Relaxed structures: AgNbO3/CaSnO3 on LSAT(001)

Each layer is strained to the substrate's lattice, and an alloy is one ordered cell. In a superlattice, the layers' middles were held while the interfaces relaxed.

A superlattice of the two layers (Ag11Ca13Nb11O72Sn13), relaxed in r2SCAN:
120
Lattice="5.463 0 0 0 5.463 0 0 0 48.0267" pbc="T T T"
Sn 2.734 2.737 -0.004
Nb 5.433 5.462 0.037
O 3.771 0.971 0.181
O 4.482 3.74 0.19
O 0.305 0.086 1.972
Ag 5.431 2.608 1.984
O 2.415 2.81 2.018
Ag 2.693 5.414 1.986
O 3.864 1.129 3.775
O 4.386 3.827 3.785
Nb 2.616 2.766 3.968
Nb 5.36 5.441 3.99
O 1.119 1.617 4.201
O 1.653 4.4 4.175
Ag 2.704 0.096 5.974
O 2.975 2.681 5.969
Ag 5.414 2.752 5.972
O 5.211 5.401 5.965
O 1.093 1.636 7.781
O 1.638 4.367 7.781
Nb 0 0 7.954
Nb 2.732 2.732 7.954
O 3.825 1.096 8.126
O 4.37 3.827 8.126
O 0.233 0.058 9.942
Ag 0.003 2.679 9.942
O 2.498 2.789 9.942
Ag 2.728 5.41 9.942
O 3.825 1.096 11.758
O 4.37 3.827 11.758
Nb 0 0 11.93
Nb 2.732 2.732 11.93
O 1.093 1.636 12.103
O 1.638 4.367 12.103
Ag 2.735 0.053 13.919
O 2.965 2.674 13.919
Ag 5.46 2.784 13.919
O 5.23 5.405 13.919
O 1.103 1.62 15.703
O 1.621 4.352 15.734
Nb 5.431 0.115 15.91
Nb 2.755 2.844 15.9
O 3.802 1.083 16.082
O 4.379 3.816 16.099
Ag 2.661 0.004 17.878
O 0.251 0.095 17.897
Ag 0.07 2.703 17.882
O 2.453 2.757 17.895
O 4.396 3.798 19.579
O 3.777 1.034 19.721
Nb 5.417 0.092 19.898
Nb 2.776 2.854 19.875
O 1.17 1.531 20.179
O 1.654 4.356 20.16
O 3.125 2.657 21.795
O 5.033 5.306 21.814
Ca 2.686 0.291 21.892
Ag 0.025 2.88 21.931
O 1.133 1.621 23.446
O 1.786 4.473 23.553
Sn 2.747 2.75 23.891
Sn 0.044 5.429 23.885
O 3.84 1.087 24.215
O 4.387 3.842 24.391
O 0.545 0.186 25.9
Ca 5.412 2.458 25.908
O 2.207 2.895 25.899
Ca 2.815 5.209 25.853
O 3.807 1.074 27.457
O 4.417 3.794 27.492
Sn 2.742 2.731 27.909
Sn 0.008 5.461 27.909
O 1.074 1.656 28.343
O 1.674 4.386 28.345
Ca 2.668 0.267 29.92
O 3.275 2.546 29.922
Ca 0.069 3 29.914
O 4.926 5.284 29.921
O 1.062 1.66 31.5
O 1.669 4.392 31.5
Sn 0 0 31.932
Sn 2.732 2.732 31.932
O 3.794 1.071 32.364
O 4.401 3.803 32.364
O 0.539 0.181 33.944
Ca 5.398 2.463 33.944
O 2.193 2.913 33.944
Ca 2.796 5.195 33.944
O 3.794 1.071 35.524
O 4.401 3.803 35.524
Sn 0 0 35.956
Sn 2.732 2.732 35.956
O 1.062 1.66 36.388
O 1.669 4.392 36.388
Ca 2.667 0.268 37.967
O 3.27 2.55 37.967
Ca 0.065 3 37.967
O 4.924 5.282 37.967
O 1.061 1.66 39.549
O 1.669 4.392 39.55
Sn 5.461 0 39.979
Sn 2.731 2.731 39.978
O 3.793 1.072 40.416
O 4.397 3.804 40.417
O 0.534 0.178 41.991
Ca 5.394 2.462 41.998
O 2.191 2.909 41.991
Ca 2.793 5.192 41.993
O 3.785 1.059 43.586
O 4.398 3.795 43.591
Sn 2.719 2.723 44
Sn 0.001 5.457 44.002
O 1.047 1.661 44.43
O 1.667 4.391 44.434
Ca 2.68 0.241 46.033
O 3.236 2.559 46.005
Ca 0.049 2.983 46.035
O 4.979 5.311 46.039
O 1.107 1.531 47.588
O 1.567 4.318 47.573
